Relaxed crystal structures

TaON (C2/m), relaxed in PBE:
{"group": "C2/m", "cell": {"a": 13.162, "b": 3.886, "c": 6.754, "beta": 107.66}, "sites": [["Ta", "4i", 0.1024, 0, 0.2079], ["Ta", "4i", 0.1885, 0, 0.8062], ["O", "4i", 0.1404, 0, 0.5071], ["O", "4i", 0.3661, 0, 0.7896], ["N", "4i", 0.0541, 0, 0.8624], ["N", "4i", 0.2586, 0, 0.1478]]}

TlTaO3 (Fd-3m), relaxed in PBE:
{"group": "Fd-3m", "origin": 2, "cell": {"a": 10.759}, "sites": [["Ta", "16c", 0, 0, 0], ["Tl", "16d", 0.5, 0.5, 0.5], ["O", "48f", 0.3098, 0.125, 0.125]]}

SnTa2O6 (C2/c), relaxed in PBE:
{"group": "C2/c", "cell": {"a": 17.465, "b": 4.91, "c": 5.632, "beta": 91.95}, "sites": [["Sn", "4e", 0, 0.2284, 0.25], ["Ta", "8f", 0.3296, 0.2559, 0.339], ["O", "8f", 0.4263, 0.4186, 0.4047], ["O", "8f", 0.3557, 0.0339, 0.0816], ["O", "8f", 0.2192, 0.0569, 0.3533]]}

PbTa2O6 (C2/c), relaxed in PBE:
{"group": "C2/c", "cell": {"a": 17.562, "b": 4.935, "c": 5.667, "beta": 91.74}, "sites": [["Pb", "4e", 0, 0.249, 0.25], ["Ta", "8f", 0.3287, 0.2556, 0.3358], ["O", "8f", 0.4245, 0.4106, 0.3994], ["O", "8f", 0.3557, 0.0333, 0.0805], ["O", "8f", 0.2193, 0.0549, 0.3558]]}

LuTa2O5N (C2), relaxed in PBE:
{"group": "C2", "cell": {"a": 15.344, "b": 5.108, "c": 5.595, "beta": 87.84}, "sites": [["Lu", "2a", 0, 0.2686, 0], ["Lu", "2b", 0, 0.78, 0.5], ["Ta", "4c", 0.3361, 0.2575, 0.9795], ["Ta", "4c", 0.3372, 0.8119, 0.4563], ["O", "4c", 0.424, 0.4592, 0.83], ["O", "4c", 0.4254, 0.591, 0.3334], ["N", "4c", 0.399, 0.0643, 0.2032], ["O", "4c", 0.3969, 0.9886, 0.7026], ["O", "4c", 0.2319, 0.0543, 0.8726], ["O", "4c", 0.2332, 1.0313, 0.3813]]}

HfTa2O4N2 (C2/c), relaxed in PBE:
{"group": "C2/c", "cell": {"a": 15.7, "b": 5.143, "c": 5.365, "beta": 103.38}, "sites": [["Hf", "4e", 0, 0.1872, 0.25], ["Ta", "8f", 0.1842, 0.2997, 0.7106], ["O", "8f", 0.0738, 0.9209, 0.1126], ["O", "8f", 0.1043, 0.4536, 0.3377], ["N", "8f", 0.2336, 0.005, 0.9682]]}

LuTa2O5N (C2), relaxed in PBE:
{"group": "C2", "cell": {"a": 15.115, "b": 5.749, "c": 5.405, "beta": 97.24}, "sites": [["Lu", "2b", 0, 0.225, 0.5], ["Lu", "2a", 0, 0.8621, 0], ["Ta", "4c", 0.1646, 0.381, 0.0971], ["Ta", "4c", 0.1666, 0.7086, 0.5795], ["O", "4c", 0.0783, 0.1686, 0.1846], ["O", "4c", 0.0778, 0.9206, 0.6832], ["O", "4c", 0.0981, 0.4444, 0.7554], ["O", "4c", 0.0977, 0.6553, 0.2434], ["N", "4c", 0.2378, 0.4318, 0.4346], ["O", "4c", 0.2397, 0.6582, 0.9385]]}

HgTa2O6 (P21/c), relaxed in PBE:
{"group": "P2_1/c", "cell": {"a": 8.846, "b": 4.845, "c": 5.687, "beta": 104.46}, "sites": [["Hg", "2a", 0, 0, 0], ["Ta", "4e", 0.3373, 0.5055, 0.0996], ["O", "4e", 0.1463, 0.6868, 0.9876], ["O", "4e", 0.2792, 0.2767, 0.3334], ["O", "4e", 0.5588, 0.3014, 0.1641]]}

Tl2Ta4O11 (R32), no spin, relaxed in PBE:
{"group": "R32", "cell": {"a": 6.354, "c": 19.01}, "sites": [["Tl", "6c", 0, 0, 0.154], ["Ta", "9d", 0.3649, 0, 0], ["Ta", "3b", 0, 0, 0.5], ["O", "9d", 0.7565, 0, 0], ["O", "6c", 0, 0, 0.312], ["O", "18f", 0.3875, 0.9329, 0.1001]]}

TaON (Pca21), no spin, relaxed in PBE:
{"group": "Pca2_1", "cell": {"a": 5.156, "b": 4.903, "c": 5.031}, "sites": [["Ta", "4a", 0.0283, 0.2844, 0.25], ["O", "4a", 0.3716, 0.0657, 0.1328], ["N", "4a", 0.2326, 0.5401, 0.0049]]}

Pb3Ta4O13 (R3m), relaxed in PBE:
{"group": "R3m", "cell": {"a": 7.551, "c": 18.484}, "sites": [["Pb", "9b", 0.1633, 0.8367, 0.333], ["Ta", "3a", 0, 0, 0.0095], ["Ta", "9b", 0.8328, 0.1672, 0.1746], ["O", "9b", 0.1227, 0.8773, 0.201], ["O", "9b", 0.8785, 0.1215, 0.8248], ["O", "9b", 0.876, 0.124, 0.0732], ["O", "9b", 0.1269, 0.8731, 0.9505], ["O", "3a", 0, 0, 0.3626]]}
